Relaxed crystal structures

LiZnPO4 (Pnma), relaxed in r2SCAN:
{"group": "Pnma", "cell": {"a": 10.119, "b": 5.92, "c": 4.696}, "sites": [["Li", "4a", 0, 0, 0], ["Zn", "4c", 0.2813, 0.25, 0.9747], ["P", "4c", 0.0946, 0.25, 0.4166], ["O", "4c", 0.0983, 0.25, 0.741], ["O", "4c", 0.4529, 0.25, 0.2052], ["O", "8d", 0.1657, 0.0436, 0.2792]]}

Li4ZnPF3 (Cmcm), relaxed in r2SCAN:
{"group": "Cmcm", "cell": {"a": 4.005, "b": 24.476, "c": 4.012}, "sites": [["Zn", "4c", 0, 0.25, 0.25], ["P", "4c", 0, 0.8072, 0.25], ["Li", "4c", 0, 0.1311, 0.25], ["Li", "4c", 0, 0.3696, 0.25], ["Li", "4c", 0, 0.9638, 0.25], ["Li", "4c", 0, 0.5431, 0.25], ["F", "4c", 0, 0.6183, 0.25], ["F", "4c", 0, 0.0417, 0.25], ["F", "4c", 0, 0.4583, 0.25]]}

LiZnP (P4/nmm), relaxed in r2SCAN:
{"group": "P4/nmm", "origin": 2, "cell": {"a": 4.053, "c": 5.903}, "sites": [["Zn", "2a", 0.75, 0.25, 0], ["Li", "2b", 0.75, 0.25, 0.5], ["P", "2c", 0.25, 0.25, 0.2379]]}

Li9Zn2P2F7 (Imm2), relaxed in r2SCAN:
{"group": "Imm2", "cell": {"a": 3.997, "b": 37.387, "c": 5.778}, "sites": [["P", "4d", 0, 0.1713, -0.0069], ["P", "4d", 0, 0.2788, 0], ["Zn", "4d", 0, 0.3219, 0.696], ["Zn", "4d", 0, 0.2226, 0.7452], ["Li", "4d", 0, 0.3397, 0.2385], ["Li", "4d", 0, 0.2252, 0.2488], ["Li", "4d", 0, 0.1109, 0.2503], ["Li", "4d", 0, 0.1088, 0.7703], ["F", "4d", 0, 0.3889, 0.2483], ["F", "4d", 0, 0.3882, 0.7673], ["Li", "4d", 0, 0.4236, 0.0057], ["Li", "4d", 0, 0.423, 0.5125], ["F", "4d", 0, 0.0751, 0.011], ["F", "4d", 0, 0.0762, 0.5092], ["Li", "4d", 0, 0.0372, 0.2605], ["Li", "4d", 0, 0.037, 0.7594], ["F", "4d", 0, 0.4626, 0.26], ["F", "4d", 0, 0.4625, 0.7601], ["F", "2a", 0, 0, 0.0101], ["F", "2a", 0, 0, 0.5099], ["Li", "2b", 0, 0.5, 0.0103], ["Li", "2b", 0, 0.5, 0.5097]]}

Li9Zn2P2F7 (P4/nmm), relaxed in r2SCAN:
{"group": "P4/nmm", "origin": 2, "cell": {"a": 4.017, "c": 51.848}, "sites": [["Li", "2a", 0.75, 0.25, 0], ["P", "2c", 0.25, 0.25, 0.0299], ["Zn", "4f", 0.75, 0.25, 0.0572], ["P", "2c", 0.25, 0.25, 0.9155], ["Li", "4f", 0.75, 0.25, 0.1144], ["P", "2c", 0.25, 0.25, 0.1443], ["Zn", "4f", 0.75, 0.25, 0.1716], ["P", "2c", 0.25, 0.25, 0.8014], ["Li", "4f", 0.75, 0.25, 0.2279], ["F", "2c", 0.25, 0.25, 0.2336], ["F", "4f", 0.75, 0.25, 0.2697], ["Li", "2c", 0.25, 0.25, 0.269], ["Li", "2c", 0.25, 0.25, 0.728], ["Li", "4f", 0.75, 0.25, 0.3083], ["F", "2c", 0.25, 0.25, 0.3084], ["F", "2c", 0.25, 0.25, 0.6914], ["F", "4f", 0.75, 0.25, 0.3467], ["Li", "2c", 0.25, 0.25, 0.3467], ["Li", "2c", 0.25, 0.25, 0.6531], ["Li", "4f", 0.75, 0.25, 0.385], ["F", "2c", 0.25, 0.25, 0.385], ["F", "2c", 0.25, 0.25, 0.6149], ["F", "4f", 0.75, 0.25, 0.4233], ["Li", "2c", 0.25, 0.25, 0.4233], ["Li", "2c", 0.25, 0.25, 0.5766], ["Li", "4f", 0.75, 0.25, 0.4617], ["F", "2c", 0.25, 0.25, 0.4617], ["F", "2c", 0.25, 0.25, 0.5383], ["F", "2b", 0.75, 0.25, 0.5], ["Li", "2c", 0.25, 0.25, 0.5]]}

LiZnP (P-4m2), relaxed in r2SCAN:
{"group": "P-4m2", "cell": {"a": 4.064, "c": 11.743}, "sites": [["Zn", "1a", 0, 0, 0], ["Zn", "1b", 0.5, 0.5, 0], ["Li", "1c", 0.5, 0.5, 0.5], ["Li", "1d", 0, 0, 0.5], ["Zn", "2e", 0, 0, 0.2645], ["Li", "2f", 0.5, 0.5, 0.2533], ["P", "2g", 0, 0.5, 0.1192], ["P", "2g", 0, 0.5, 0.6335]]}

Li9Zn2P2F7 (Pm), relaxed in r2SCAN:
{"group": "Pm", "cell": {"a": 5.712, "b": 4.003, "c": 36.73, "beta": 92.23}, "sites": [["P", "1a", 0.945, 0, 0.8097], ["Zn", "1b", 0.1494, 0.5, 0.8176], ["Li", "1b", 0.6862, 0.5, 0.7984], ["P", "1b", 0.4663, 0.5, 0.8619], ["Zn", "1a", 0.7134, 0, 0.8629], ["Li", "1a", 0.2157, 0, 0.865], ["P", "1a", 0.974, 0, 0.9188], ["Zn", "1b", 0.2238, 0.5, 0.9183], ["Li", "1b", 0.7223, 0.5, 0.9179], ["P", "1b", 0.4884, 0.5, 0.973], ["Zn", "1a", 0.7389, 0, 0.9735], ["Li", "1a", 0.2372, 0, 0.9736], ["P", "1a", 0.0023, 0, 0.0287], ["Zn", "1b", 0.2526, 0.5, 0.0283], ["Li", "1b", 0.7508, 0.5, 0.0282], ["P", "1b", 0.515, 0.5, 0.083], ["Zn", "1a", 0.7651, 0, 0.0835], ["Li", "1a", 0.2638, 0, 0.0839], ["P", "1a", 0.0357, 0, 0.1399], ["Zn", "1b", 0.2824, 0.5, 0.1389], ["Li", "1b", 0.7836, 0.5, 0.1368], ["P", "1b", 0.5406, 0.5, 0.1921], ["Zn", "1a", 0.741, 0, 0.1842], ["Li", "1a", 0.2874, 0, 0.2034], ["F", "1a", 0.3152, 0, 0.2535], ["F", "1a", 0.8337, 0, 0.2525], ["Li", "1b", 0.3371, 0.5, 0.2558], ["Li", "1b", 0.8172, 0.5, 0.2534], ["Li", "1a", 0.0812, 0, 0.2889], ["Li", "1a", 0.5884, 0, 0.2882], ["F", "1b", 0.0848, 0.5, 0.2891], ["F", "1b", 0.5872, 0.5, 0.2902], ["F", "1a", 0.3458, 0, 0.3285], ["F", "1a", 0.8458, 0, 0.3285], ["Li", "1b", 0.3453, 0.5, 0.3291], ["Li", "1b", 0.8465, 0.5, 0.3288], ["Li", "1a", 0.1057, 0, 0.3665], ["Li", "1a", 0.6054, 0, 0.3664], ["F", "1b", 0.1055, 0.5, 0.3666], ["F", "1b", 0.6056, 0.5, 0.3667], ["F", "1a", 0.3653, 0, 0.4051], ["F", "1a", 0.8655, 0, 0.4051], ["Li", "1b", 0.3656, 0.5, 0.4052], ["Li", "1b", 0.8652, 0.5, 0.4051], ["Li", "1a", 0.1251, 0, 0.4433], ["Li", "1a", 0.6251, 0, 0.4433], ["F", "1b", 0.1251, 0.5, 0.4434], ["F", "1b", 0.6251, 0.5, 0.4434], ["F", "1a", 0.3848, 0, 0.4817], ["F", "1a", 0.8848, 0, 0.4817], ["Li", "1b", 0.3848, 0.5, 0.4818], ["Li", "1b", 0.8848, 0.5, 0.4818], ["Li", "1a", 0.1443, 0, 0.52], ["Li", "1a", 0.6444, 0, 0.52], ["F", "1b", 0.1444, 0.5, 0.5201], ["F", "1b", 0.6444, 0.5, 0.5201], ["F", "1a", 0.4039, 0, 0.5584], ["F", "1a", 0.9039, 0, 0.5584], ["Li", "1b", 0.4039, 0.5, 0.5584], ["Li", "1b", 0.904, 0.5, 0.5585], ["Li", "1a", 0.1632, 0, 0.5966], ["Li", "1a", 0.6635, 0, 0.5966], ["F", "1b", 0.1635, 0.5, 0.5967], ["F", "1b", 0.6633, 0.5, 0.5967], ["F", "1a", 0.4227, 0, 0.6352], ["F", "1a", 0.9228, 0, 0.635], ["Li", "1b", 0.423, 0.5, 0.6353], ["Li", "1b", 0.9227, 0.5, 0.6354], ["Li", "1a", 0.1827, 0, 0.673], ["Li", "1a", 0.6813, 0, 0.6726], ["F", "1b", 0.1821, 0.5, 0.6733], ["F", "1b", 0.6821, 0.5, 0.6733], ["F", "1a", 0.4408, 0, 0.7127], ["F", "1a", 0.9427, 0, 0.7116], ["Li", "1b", 0.4373, 0.5, 0.7129], ["Li", "1b", 0.9448, 0.5, 0.7136], ["Li", "1a", 0.1911, 0, 0.7483], ["Li", "1a", 0.7099, 0, 0.746], ["F", "1b", 0.208, 0.5, 0.7493], ["F", "1b", 0.6891, 0.5, 0.7483]]}

Li9Zn2P2F7 (Cmcm), relaxed in r2SCAN:
{"group": "Cmcm", "cell": {"a": 4.014, "b": 105.857, "c": 4.012}, "sites": [["Li", "4c", 0, 0.25, 0.25], ["P", "4c", 0, 0.7354, 0.25], ["Zn", "4c", 0, 0.222, 0.25], ["Zn", "4c", 0, 0.278, 0.25], ["P", "4c", 0, 0.7914, 0.25], ["Li", "4c", 0, 0.1941, 0.25], ["Li", "4c", 0, 0.3061, 0.25], ["P", "4c", 0, 0.6793, 0.25], ["Zn", "4c", 0, 0.1665, 0.25], ["Zn", "4c", 0, 0.3347, 0.25], ["P", "4c", 0, 0.8476, 0.25], ["Li", "4c", 0, 0.1411, 0.25], ["F", "4c", 0, 0.1233, 0.25], ["F", "4c", 0, 0.3785, 0.25], ["Li", "4c", 0, 0.8767, 0.25], ["Li", "4c", 0, 0.6212, 0.25], ["Li", "4c", 0, 0.1032, 0.25], ["Li", "4c", 0, 0.3966, 0.25], ["F", "4c", 0, 0.8966, 0.25], ["F", "4c", 0, 0.6032, 0.25], ["F", "4c", 0, 0.0846, 0.25], ["F", "4c", 0, 0.4155, 0.25], ["Li", "4c", 0, 0.9154, 0.25], ["Li", "4c", 0, 0.5845, 0.25], ["Li", "4c", 0, 0.0658, 0.25], ["Li", "4c", 0, 0.4342, 0.25], ["F", "4c", 0, 0.9342, 0.25], ["F", "4c", 0, 0.5658, 0.25], ["F", "4c", 0, 0.047, 0.25], ["F", "4c", 0, 0.453, 0.25], ["Li", "4c", 0, 0.953, 0.25], ["Li", "4c", 0, 0.547, 0.25], ["Li", "4c", 0, 0.0282, 0.25], ["Li", "4c", 0, 0.4718, 0.25], ["F", "4c", 0, 0.9718, 0.25], ["F", "4c", 0, 0.5282, 0.25], ["F", "4c", 0, 0.0094, 0.25], ["F", "4c", 0, 0.4906, 0.25], ["Li", "4c", 0, 0.9906, 0.25], ["Li", "4c", 0, 0.5094, 0.25]]}
